Relaxed structures: HfZr2

In HfZr2, every Hf atom was replaced by Ti, V, Nb or Ta. Each began in the structure of HfZr2, and the atoms and the lattice relaxed within its symmetry.

HfZr2 (P6/mmm), relaxed in SOGGA (VASP):
{"group": "P6/mmm", "cell": {"a": 4.938, "c": 3.084}, "sites": [["Hf", "1a", 0, 0, 0], ["Zr", "2d", "1/3", "2/3", 0.5]]}

TiZr2 (P6/mmm), relaxed in r2SCAN (our DFT code):
{"group": "P6/mmm", "cell": {"a": 4.884, "c": 3.016}, "sites": [["Ti", "1a", 0, 0, 0], ["Zr", "2d", "1/3", "2/3", 0.5]]}

TiZr2 (P6/mmm), relaxed in PBEsol (our DFT code):
{"group": "P6/mmm", "cell": {"a": 4.828, "c": 2.978}, "sites": [["Ti", "1a", 0, 0, 0], ["Zr", "2d", "1/3", "2/3", 0.5]]}

TiZr2 (P6/mmm), relaxed in SOGGA (VASP):
{"group": "P6/mmm", "cell": {"a": 4.822, "c": 2.972}, "sites": [["Ti", "1a", 0, 0, 0], ["Zr", "2d", "1/3", "2/3", 0.5]]}

TiZr2 (P6/mmm), relaxed in r2SCAN+D3(BJ)-ATM (our DFT code):
{"group": "P6/mmm", "cell": {"a": 4.863, "c": 3.004}, "sites": [["Ti", "1a", 0, 0, 0], ["Zr", "2d", "1/3", "2/3", 0.5]]}

TiZr2 (P6/mmm), relaxed in HSE06 (our DFT code):
{"group": "P6/mmm", "cell": {"a": 4.874, "c": 3.014}, "sites": [["Ti", "1a", 0, 0, 0], ["Zr", "2d", "1/3", "2/3", 0.5]]}

VZr2 (P6/mmm), spin-polarized, unstable to distortion according to a learned potential, relaxed in PBEsol (our DFT code):
{"group": "P6/mmm", "cell": {"a": 4.764, "c": 2.874}, "sites": [["V", "1a", 0, 0, 0], ["Zr", "2d", "1/3", "2/3", 0.5]]}

VZr2 (P6/mmm), spin-polarized, unstable to distortion according to a learned potential, relaxed in SOGGA (VASP):
{"group": "P6/mmm", "cell": {"a": 4.755, "c": 2.869}, "sites": [["V", "1a", 0, 0, 0], ["Zr", "2d", "1/3", "2/3", 0.5]]}

VZr2 (P6/mmm), spin-polarized, unstable to distortion according to a learned potential, relaxed in r2SCAN+D3(BJ)-ATM (our DFT code):
{"group": "P6/mmm", "cell": {"a": 4.814, "c": 2.918}, "sites": [["V", "1a", 0, 0, 0], ["Zr", "2d", "1/3", "2/3", 0.5]]}

VZr2 (P6/mmm), spin-polarized, unstable to distortion according to a learned potential, relaxed in HSE06 (our DFT code):
{"group": "P6/mmm", "cell": {"a": 4.868, "c": 2.957}, "sites": [["V", "1a", 0, 0, 0], ["Zr", "2d", "1/3", "2/3", 0.5]]}

NbZr2 (P6/mmm), unstable to distortion according to a learned potential, relaxed in r2SCAN (our DFT code):
{"group": "P6/mmm", "cell": {"a": 4.958, "c": 2.961}, "sites": [["Nb", "1a", 0, 0, 0], ["Zr", "2d", "1/3", "2/3", 0.5]]}

NbZr2 (P6/mmm), unstable to distortion according to a learned potential, relaxed in PBEsol (our DFT code):
{"group": "P6/mmm", "cell": {"a": 4.904, "c": 2.918}, "sites": [["Nb", "1a", 0, 0, 0], ["Zr", "2d", "1/3", "2/3", 0.5]]}

NbZr2 (P6/mmm), unstable to distortion according to a learned potential, relaxed in SOGGA (VASP):
{"group": "P6/mmm", "cell": {"a": 4.892, "c": 2.915}, "sites": [["Nb", "1a", 0, 0, 0], ["Zr", "2d", "1/3", "2/3", 0.5]]}

NbZr2 (P6/mmm), unstable to distortion according to a learned potential, relaxed in r2SCAN+D3(BJ)-ATM (our DFT code):
{"group": "P6/mmm", "cell": {"a": 4.939, "c": 2.952}, "sites": [["Nb", "1a", 0, 0, 0], ["Zr", "2d", "1/3", "2/3", 0.5]]}

NbZr2 (P6/mmm), unstable to distortion according to a learned potential, relaxed in HSE06 (our DFT code):
{"group": "P6/mmm", "cell": {"a": 4.939, "c": 2.966}, "sites": [["Nb", "1a", 0, 0, 0], ["Zr", "2d", "1/3", "2/3", 0.5]]}

TaZr2 (P6/mmm), unstable to distortion according to a learned potential, relaxed in PBEsol (our DFT code):
{"group": "P6/mmm", "cell": {"a": 4.9, "c": 2.914}, "sites": [["Ta", "1a", 0, 0, 0], ["Zr", "2d", "1/3", "2/3", 0.5]]}

TaZr2 (P6/mmm), unstable to distortion according to a learned potential, relaxed in LDA (VASP):
{"group": "P6/mmm", "cell": {"a": 4.861, "c": 2.89}, "sites": [["Ta", "1a", 0, 0, 0], ["Zr", "2d", "1/3", "2/3", 0.5]]}

TaZr2 (P6/mmm), unstable to distortion according to a learned potential, relaxed in SOGGA (VASP):
{"group": "P6/mmm", "cell": {"a": 4.89, "c": 2.912}, "sites": [["Ta", "1a", 0, 0, 0], ["Zr", "2d", "1/3", "2/3", 0.5]]}

TaZr2 (P6/mmm), unstable to distortion according to a learned potential, relaxed in r2SCAN+D3(BJ)-ATM (our DFT code):
{"group": "P6/mmm", "cell": {"a": 4.933, "c": 2.939}, "sites": [["Ta", "1a", 0, 0, 0], ["Zr", "2d", "1/3", "2/3", 0.5]]}

TaZr2 (P6/mmm), unstable to distortion according to a learned potential, relaxed in HSE06 (our DFT code):
{"group": "P6/mmm", "cell": {"a": 4.948, "c": 2.953}, "sites": [["Ta", "1a", 0, 0, 0], ["Zr", "2d", "1/3", "2/3", 0.5]]}

NbZr2 (P6/mmm), held on the lattice of HfZr2, relaxed in r2SCAN (our DFT code):
{"group": "P6/mmm", "cell": {"a": 5.008, "c": 3.127}, "sites": [["Nb", "1a", 0, 0, 0], ["Zr", "2d", "1/3", "2/3", 0.5]]}

NbZr2 (P6/mmm), held on the lattice of HfZr2, relaxed in PBEsol (our DFT code):
{"group": "P6/mmm", "cell": {"a": 4.947, "c": 3.09}, "sites": [["Nb", "1a", 0, 0, 0], ["Zr", "2d", "1/3", "2/3", 0.5]]}

NbZr2 (P6/mmm), held on the lattice of HfZr2, relaxed in SOGGA (VASP):
{"group": "P6/mmm", "cell": {"a": 4.938, "c": 3.084}, "sites": [["Nb", "1a", 0, 0, 0], ["Zr", "2d", "1/3", "2/3", 0.5]]}

NbZr2 (P6/mmm), held on the lattice of HfZr2, relaxed in r2SCAN+D3(BJ)-ATM (our DFT code):
{"group": "P6/mmm", "cell": {"a": 4.988, "c": 3.116}, "sites": [["Nb", "1a", 0, 0, 0], ["Zr", "2d", "1/3", "2/3", 0.5]]}

NbZr2 (P6/mmm), held on the lattice of HfZr2, relaxed in HSE06 (our DFT code):
{"group": "P6/mmm", "cell": {"a": 5.013, "c": 3.132}, "sites": [["Nb", "1a", 0, 0, 0], ["Zr", "2d", "1/3", "2/3", 0.5]]}
